Relaxed structures: amorphous Al oxynitride with 43% N

A learned potential made each cell by melting and quenching, and DFT then relaxed it at 0 K.

A cell of the glass, with its volume free (Al43N23O30), relaxed in r2SCAN+rVV10:
96
Lattice="10.188 0 0 0 10.188 0 0 0 10.188" pbc="T T T"
O 4.577 8.207 0.122
O 0.54 3.822 0.153
O 3.197 5.601 0.222
O 5.655 4.344 0.526
Al 3.003 7.374 0.519
O 7.086 1.237 0.741
N 3.127 2.633 0.691
N 10.151 1.035 0.816
Al 9.617 5.085 0.909
Al 5.991 7.533 0.921
Al 1.267 2.438 1.068
Al 3.831 1.004 1.18
Al 3.91 4.3 1.224
O 8.428 3.692 1.373
O 9.919 8.372 1.368
O 8.261 6.081 1.628
O 2.438 0.03 1.709
Al 6.968 4.795 1.739
O 7.017 8.787 1.775
Al 0.699 9.831 1.835
Al 8.909 2.014 1.883
Al 8.4 7.746 2.11
Al 6.716 0.333 2.207
O 5.862 6.336 2.224
N 2.925 7.574 2.268
O 0.474 5.623 2.371
N 4.902 0.377 2.581
N 0.528 2.593 2.736
Al 3.537 9.142 2.729
N 3.7 4.728 2.982
O 6.57 4.125 3.348
N 8.152 0.987 3.355
Al 0.539 4.21 3.395
Al 2.85 6.389 3.596
N 0.594 9.935 3.719
Al 5.344 5.528 3.81
Al 9.994 6.497 3.935
Al 1.189 1.503 4.036
N 8.675 7.794 3.959
Al 8.986 9.619 4.14
O 2.966 1.887 4.18
Al 4.32 0.727 4.337
Al 3.318 3.628 4.377
O 1.346 7.122 4.502
N 9.419 4.81 4.593
N 3.396 9.354 4.565
Al 7.636 4.372 4.727
O 1.719 4.323 4.778
N 4.18 6.57 4.907
Al 1.631 8.867 4.851
O 6.753 5.824 5.145
Al 8.729 1.601 5.211
Al 7.518 7.36 5.442
O 6.199 8.572 5.482
Al 4.434 8.231 5.634
O 5.467 1.054 5.686
N 0.382 2.014 5.653
N 4.446 3.857 5.74
O 7.786 2.968 5.899
Al 0.332 3.935 5.862
N 8.452 10.104 5.923
Al 4.033 5.515 6.397
Al 6.618 10.028 6.413
N 1.148 9.251 6.636
Al 4.711 2.371 6.695
Al 1.472 0.971 6.929
Al 9.529 8.982 7.029
N 8.438 7.384 7.092
O 2.423 6.177 7.212
O 3.155 1.524 7.273
N 3.988 8.505 7.351
N 9.854 4.275 7.528
Al 8.261 3.281 7.613
Al 2.291 8.009 7.664
O 4.682 5.424 8.103
Al 8.84 5.838 8.099
O 7.45 4.68 8.329
N 6.429 9.837 8.271
O 0.742 1.63 8.443
N 5.42 2.609 8.431
O 2.531 3.716 8.458
O 8.247 1.845 8.61
Al 7.596 8.415 8.63
Al 0.819 3.434 8.661
Al 2.988 5.41 8.697
Al 4.704 9.234 8.8
Al 5.818 4.367 8.922
N 9.288 9.209 8.875
Al 3.586 2.202 8.992
Al 6.577 1.296 9.215
Al 9.57 0.783 9.308
N 1.838 7.89 9.424
O 9.666 6.228 9.63
O 4.197 0.563 9.68
O 6.982 7.232 9.705
Al 0.099 7.924 9.829

A cell of the glass, with its volume free (Al46N24O33), relaxed in r2SCAN+rVV10:
103
Lattice="10.4033 0 0 0 10.4033 0 0 0 10.4033" pbc="T T T"
O 1.525 3.134 0.008
O 8.265 8.713 0.11
N 6.063 2.629 0.151
N 5.464 10.077 0.188
O 9.882 6.757 0.408
Al 10.295 2.678 0.482
Al 8.728 5.466 0.459
Al 4.043 9.019 0.458
N 6.906 5.729 0.755
O 2.237 6.794 0.907
Al 5.203 1.164 1.155
O 3.597 1.975 1.253
O 9.381 4.014 1.34
Al 6.018 4.131 1.33
Al 1.454 10.254 1.251
O 8.05 0.73 1.413
O 4.184 4.667 1.505
O 4.807 7.564 1.468
O 0.476 1.399 1.567
Al 0.65 7.316 1.599
Al 8.71 9.335 1.765
N 0.204 9.121 1.917
O 3.106 9.649 1.905
Al 3.621 6.353 2.02
Al 6.428 7.028 2.068
Al 3.326 3.309 2.362
N 6.844 3.19 2.727
N 7.843 7.996 2.857
N 5.423 0.85 2.975
Al 7.36 1.268 3.044
Al 8.521 3.829 2.959
O 1.821 3.035 3.215
Al 0.533 1.888 3.273
N 0.525 6.951 3.335
O 5.863 5.943 3.406
Al 4.161 9.875 3.355
Al 0.843 8.966 3.835
N 3.261 6.312 3.872
O 8.178 10.321 3.909
Al 5.587 2.467 3.955
N 9.354 2.527 4.005
N 4.124 3.432 4
Al 9.215 7.145 3.998
N 8.736 5.268 4.138
O 5.274 8.673 4.094
N 0.646 0.459 4.394
Al 7.031 8.901 4.407
Al 1.508 6.01 4.483
N 2.737 9.234 4.515
Al 4.513 5.121 4.583
Al 7.082 5.774 4.648
Al 9.342 0.825 4.949
O 6.813 1.81 5.021
Al 2.57 3.274 5.047
Al 3.864 7.823 4.957
O 9.947 8.459 5.129
Al 9.617 3.991 5.224
N 1.019 4.347 5.36
O 7.483 7.307 5.428
O 6.044 4.716 5.545
Al 2.029 0.137 5.586
O 2.867 1.693 5.966
O 3.417 4.612 6.163
O 1.28 6.783 6.153
O 6.907 9.598 6.176
Al 6.943 0.927 6.557
N 4.428 7.198 6.556
O 8.834 0.998 6.659
O 8.478 3.867 6.731
Al 0.31 8.133 6.826
Al 6.626 3.78 6.881
Al 1.638 5.229 6.926
Al 7.444 8.121 7.026
O 1.211 9.797 6.967
Al 4.081 1.434 7.324
N 5.853 2.169 7.403
Al 4.274 5.606 7.429
O 4.221 10.111 7.414
O 9.068 8.027 7.681
Al 4.651 8.453 7.859
O 0.609 4.144 8.045
Al 9.285 3.924 8.326
N 5.752 4.784 8.287
Al 9.161 0.815 8.387
N 2.758 5.491 8.502
N 6.418 7.856 8.553
N 3.468 2.565 8.71
Al 1.388 9.639 8.729
N 0.961 7.858 8.763
O 7.506 0.386 8.901
Al 5.257 3.085 8.958
Al 2.158 3.876 8.964
O 8.454 5.283 9.101
Al 6.707 6.054 9.243
O 10.106 10.05 9.193
N 9.151 2.397 9.432
O 3.725 8.065 9.372
Al 9.663 8.18 9.439
Al 2.342 6.96 9.464
Al 6.804 9.308 9.694
N 2.288 0.028 10.04
Al 2.739 1.731 10.152
Al 7.583 1.623 10.27

A cell of the glass, with its volume free (Al43N23O30), relaxed in r2SCAN+rVV10:
96
Lattice="10.1786 0 0 0 10.1786 0 0 0 10.1786" pbc="T T T"
N 7.205 0.087 0.095
N 4.933 8.902 0.13
N 9.24 3.156 0.206
O 6.208 4.314 0.18
Al 0.043 4.737 0.506
O 8.474 5.466 0.787
Al 3.437 8.057 0.774
Al 10.142 1.722 0.87
Al 4.985 2.792 0.86
O 8.326 8.066 0.986
Al 8.757 9.852 1.002
Al 7.693 3.733 1.068
Al 4.854 5.625 1.073
Al 5.625 0.064 1.309
Al 2.209 3.698 1.346
O 4.304 1.243 1.464
O 2.567 9.535 1.525
O 6.567 2.263 1.576
N 3.973 4.124 1.722
N 1.485 2.059 1.832
O 0.954 4.859 2.036
O 6.246 6.382 2.017
Al 7.989 6.634 1.987
O 3.851 6.954 2.045
N 9.129 0.947 2.317
Al 2.834 0.976 2.553
N 6.077 9.199 2.813
O 8.129 3.562 2.855
Al 7.609 1.826 2.999
Al 5.229 7.555 3.024
Al 0.381 1.641 3.504
Al 4.172 4.03 3.537
Al 0.252 5.057 3.644
N 8.682 6.046 3.556
N 3.567 2.285 3.942
O 1.618 0.363 3.98
Al 7.535 4.648 4.088
O 5.779 4.472 4.247
Al 6.928 9.596 4.381
N 0.734 3.445 4.456
N 6.713 1.285 4.591
O 4.95 7.161 4.661
O 8.758 8.965 4.718
O 0.647 6.383 4.865
Al 9.198 7.211 4.861
Al 4.814 1.457 5.004
O 9.373 1.531 5.01
N 3.285 4.86 5.075
Al 2.445 3.183 5.207
Al 2.135 9.678 5.453
O 3.91 10.132 5.545
N 8.068 3.974 5.728
Al 2.24 6.269 5.699
O 2.64 7.987 5.689
Al 9.727 3.098 5.81
Al 4.537 8.394 5.823
Al 9.329 0.045 5.882
Al 4.929 4.501 5.927
O 6.304 8.906 5.889
Al 6.974 2.454 6.165
O 8.17 6.897 6.259
N 5.165 2.69 6.394
N 0.797 10.084 6.733
Al 7.65 5.343 6.919
N 2.624 2.736 7.023
Al 7.445 8.337 7.108
N 5.828 5.218 7.389
N 8.298 9.966 7.438
O 1.821 5.767 7.478
Al 1.487 1.407 7.605
N 0.154 2.871 7.569
O 4.489 8.036 7.598
Al 4.113 1.861 7.843
O 5.389 0.488 8.042
Al 1.666 3.991 8.042
N 7.324 2.532 8.09
O 9.919 7.803 8.235
O 8.643 5.068 8.337
Al 9.903 9.554 8.271
Al 5.342 6.695 8.412
Al 7.08 0.758 8.555
Al 8.908 3.276 8.599
Al 5.96 3.751 8.603
N 2.812 0.575 8.706
Al 1.291 7.002 8.696
N 7.1 7.406 8.727
Al 4.23 9.484 8.674
O 4.601 2.828 9.264
Al 8.798 6.613 9.299
O 2.263 8.191 9.563
O 4.314 6.265 9.737
O 1.659 4.023 9.836
O 0.311 6.25 9.905
N 0.054 0.115 9.97
Al 6.732 8.491 10.134
Al 1.884 9.966 10.113

A cell of the glass, with its volume free (Al43N23O30), relaxed in r2SCAN+rVV10:
96
Lattice="10.0399 0 0 0 10.0399 0 0 0 10.0399" pbc="T T T"
Al 7.351 4.14 0.043
O 6.8 5.84 0.229
O 2.489 6.402 0.525
Al 4.62 2.234 0.66
O 6.212 2.999 0.823
O 0.761 9.225 0.765
Al 2.401 4.637 0.947
O 8.612 3.423 1.055
Al 1.195 7.509 1.229
O 7.622 0.907 1.544
N 1.445 2.123 1.576
Al 2.059 0.319 1.705
Al 4.527 8.016 1.704
Al 0.017 3.191 2.023
Al 6.714 6.018 1.979
Al 7.536 9.076 1.976
O 2.884 8.633 2.124
N 3.967 1.34 2.172
O 0.998 4.672 2.179
O 7.943 7.227 2.254
Al 7.407 2.637 2.393
O 3.443 4.14 2.358
N 4.995 6.459 2.616
N 5.795 8.956 2.74
Al 2.763 2.575 2.93
N 6.73 4.451 2.949
N 0.776 7.318 2.998
Al 4.845 4.707 3.223
Al 5.18 0.549 3.296
O 8.603 9.246 3.42
O 9.088 2.902 3.507
O 1.508 0.124 3.6
Al 0.885 5.625 3.628
Al 9.065 7.485 3.692
Al 1.909 8.479 3.759
N 6.647 1.596 3.942
Al 5.572 7.535 3.991
O 9.256 5.601 4.116
Al 7.627 5.132 4.385
Al 8.055 0.433 4.527
N 2.189 2.563 4.685
O 4.677 3.84 4.729
O 7.087 6.885 4.742
O 4.422 9.953 4.848
O 2.006 5.354 4.996
Al 1.176 1.069 5.105
Al 6.061 2.891 5.158
Al 9.083 2.998 5.351
O 4.583 7.016 5.4
N 9.404 1.164 5.567
O 9.356 7.718 5.563
N 2.121 8.068 5.583
N 7.452 3.978 5.809
Al 1.677 3.872 5.931
Al 3.471 2.137 6.082
Al 2.901 6.449 6.066
N 7.353 9.563 6.084
Al 5.664 0.115 6.18
Al 7.73 7.785 6.185
Al 3.288 9.324 6.17
N 5.291 1.87 6.549
N 2.302 0.725 6.64
N 0.093 3.649 6.68
Al 0.618 7.893 6.726
O 3.062 3.594 7.03
Al 8.733 0.359 7.112
Al 5.148 7.253 7.092
N 4.746 9.055 7.309
Al 7.268 4.935 7.393
O 0.985 6.368 7.515
N 6.906 6.809 7.579
N 3.839 6.114 7.756
N 9.959 9.208 7.897
Al 6.186 2.18 8.071
Al 9.551 2.897 8.231
Al 1.554 0.163 8.302
O 5.974 3.98 8.321
Al 4.049 4.333 8.284
N 7.97 1.667 8.357
O 2.513 8.629 8.606
O 8.553 4.553 8.662
O 0.683 1.693 8.793
Al 0.209 5.546 8.852
Al 4.206 9.622 9.018
Al 3.291 7.163 9.168
O 5.506 1.015 9.394
Al 6.634 7.461 9.443
O 2.88 0.75 9.647
O 1.02 4.175 9.607
Al 9.538 8.625 9.617
Al 1.93 2.436 9.798
N 3.514 3.487 9.829
Al 7.341 0.67 9.878
N 4.84 8.033 9.912
O 9.989 6.918 9.986
N 7.728 8.875 10.01

A cell of the glass, with its volume free (Al46N24O33), relaxed in r2SCAN+rVV10:
103
Lattice="10.4063 0 0 0 10.4063 0 0 0 10.4063" pbc="T T T"
O 0.723 6.455 0.001
Al 3.174 2.805 0.243
Al 9.825 5.194 0.245
O 6.755 1.208 0.289
O 2.473 4.51 0.322
O 9.404 2.179 0.444
Al 4.026 9.138 0.365
Al 3.535 6.078 0.692
N 8.101 5.563 0.829
Al 8.304 7.352 1.083
N 2.321 9.264 1.107
N 5.23 5.683 1.34
N 5.448 8.893 1.395
Al 9.73 0.719 1.469
N 4.463 2.655 1.476
Al 1.227 7.745 1.658
Al 6.043 1.888 1.771
O 9.819 7.665 1.838
O 10.16 4.558 1.89
Al 1.52 4.78 1.994
N 2.413 6.39 2.124
Al 6.889 9.601 2.201
O 0.863 1.004 2.327
O 6.878 3.403 2.279
Al 5.567 7.331 2.281
Al 5.1 4.133 2.374
Al 8.342 4.498 2.469
O 7.352 7.798 2.582
Al 1.999 10.035 2.698
N 8.626 10.235 2.684
O 6.152 0.632 3.033
N 2.064 3.724 3.272
Al 9.544 8.646 3.332
N 0.988 8.735 3.384
Al 0.854 2.392 3.489
O 9.426 2.53 3.621
Al 3.241 6.015 3.721
O 4.521 7.35 3.763
O 3.347 10.251 3.843
N 4.515 4.625 4.054
Al 4.957 0.364 4.279
Al 8.574 0.963 4.27
N 7.914 4.95 4.315
Al 3.216 3.177 4.659
N 1.676 1.771 4.957
O 4.659 1.934 5.006
Al 8.688 3.451 5.031
O 2.003 6.41 4.969
Al 0.976 7.859 4.953
Al 6.008 4.96 5.088
N 9.45 7.746 5.065
Al 2.378 0.184 5.301
Al 5.02 7.733 5.411
O 5.528 9.476 5.423
N 7.583 2.045 5.541
Al 8.231 6.419 5.488
O 6.438 6.701 5.533
N 9.523 0.251 5.635
O 1.649 9.105 6.008
Al 5.925 2.22 6.295
N 9.887 3.371 6.431
N 2.694 3.881 6.408
Al 9.186 9.075 6.377
Al 1.248 2.667 6.472
Al 2.48 5.768 6.573
O 3.965 6.892 6.59
N 5.673 4.042 6.719
Al 9.069 1.592 6.82
O 2.925 0.569 6.901
Al 6.173 9.753 7.171
N 8.368 5.822 7.344
Al 9.926 4.851 7.539
O 0.966 5.95 7.506
N 7.719 8.911 7.51
Al 1.275 10.107 7.484
N 5.601 1.009 7.683
Al 4.021 3.943 7.672
O 0.676 1.52 7.855
Al 6.852 4.768 7.929
O 10.222 9.193 7.866
O 4.854 8.831 7.987
Al 3.897 10.369 8.209
Al 4.484 7.067 8.397
Al 7.596 7.296 8.399
O 8.601 1.135 8.547
O 3.284 5.465 8.457
O 2.268 9.682 8.849
N 6.124 6.254 8.859
Al 8.961 9.638 9.012
O 4.038 2.878 9.078
N 0.061 4.163 9.222
Al 1.551 5.421 9.182
Al 5.435 1.739 9.4
N 6.85 3.575 9.388
Al 0.284 2.35 9.47
Al 7.951 2.216 9.836
O 4.289 0.35 9.923
O 8.273 8.161 9.91
O 3.724 7.461 9.997
O 1.746 1.762 10.313
Al 1.567 10.335 10.292
Al 6.482 5.182 10.405
O 10.162 10.189 10.383

A cell of the glass, with its volume free (Al43N23O30), relaxed in r2SCAN+rVV10:
96
Lattice="10.1679 0 0 0 10.1679 0 0 0 10.1679" pbc="T T T"
Al 9.264 2.159 0.326
O 9.758 7.7 0.438
Al 7.523 10.072 0.461
Al 2.056 1.661 0.603
O 2.704 5.005 0.622
Al 8.032 7.206 0.628
Al 4.563 0.954 0.822
O 7.856 3.253 0.863
N 0.571 2.98 1.084
Al 4.194 3.995 1.075
Al 0.245 9.413 1.137
N 9.003 0.616 1.279
O 3.57 2.359 1.392
N 4.261 7.135 1.381
N 7.09 8.584 1.467
O 1.739 0.356 1.882
O 8.362 5.998 1.894
Al 5.27 8.485 1.942
Al 7.496 4.45 2.17
N 5.624 4.501 2.272
N 4.697 0.071 2.42
Al 0.045 3.121 2.835
Al 4.778 6.188 2.846
N 10.013 8.769 2.853
Al 9.193 0.315 3.091
Al 9.416 6.899 3.055
Al 2.919 0.164 3.247
O 8.718 3.927 3.42
Al 7.391 8.502 3.405
O 0.92 6.392 3.467
N 5.723 7.693 3.642
Al 5.746 0.695 3.804
O 10.141 1.608 3.846
O 1.287 3.711 3.941
Al 1.219 8.124 3.916
N 7.517 0.177 3.955
Al 5.297 4.046 4.119
N 3.821 5.209 4.148
Al 2.028 5.257 4.244
N 2.847 8.755 4.214
O 5.252 2.294 4.451
N 8.357 7.329 4.466
Al 4.505 8.401 4.852
N 2.594 1.103 4.985
Al 1.225 2.265 4.983
N 6.59 4.899 5.054
Al 8.202 4.166 5.185
Al 6.648 6.717 5.299
O 5.057 10.1 5.291
O 0.693 8.462 5.544
Al 7.822 0.768 5.688
Al 4.207 1.608 5.798
O 8.364 2.5 5.809
O 1.977 5.583 6.041
N 4.846 7.068 6.039
Al 2.051 9.592 5.958
Al 3.87 5.468 6.121
Al 9.169 8.107 6.082
O 0.896 3.047 6.55
O 9.178 5.054 6.487
O 8.93 9.879 6.472
O 3.974 3.736 6.646
O 7.514 7.527 6.718
Al 0.717 4.802 6.979
O 6.856 1.129 7.163
O 3.065 8.905 7.327
O 1.223 0.331 7.398
O 4.311 1.431 7.587
Al 8.016 2.456 7.565
Al 4.383 7.75 7.621
O 9.896 8.008 7.847
Al 0.9 1.989 7.974
Al 9.624 9.907 8.204
Al 5.651 0.488 8.272
Al 3.812 3.046 8.286
Al 8.552 5.253 8.276
Al 7.177 8.051 8.317
O 5.588 8.885 8.319
N 7.283 3.906 8.355
N 4.3 6.194 8.538
N 9.348 1.775 8.644
Al 5.852 5.245 8.837
N 0.3 5.268 8.804
Al 2.269 9.474 8.856
N 2.135 2.747 9.082
O 8.073 9.38 9.073
N 7.377 6.44 9.243
Al 0.467 7.133 9.164
O 2.115 7.706 9.51
N 4.975 3.744 9.614
O 0.721 9.923 9.663
Al 6.574 2.92 9.832
O 3.307 0.321 9.906
N 6.156 1.086 10.012
Al 1.324 4.166 10.006
Al 3.388 6.569 10.104
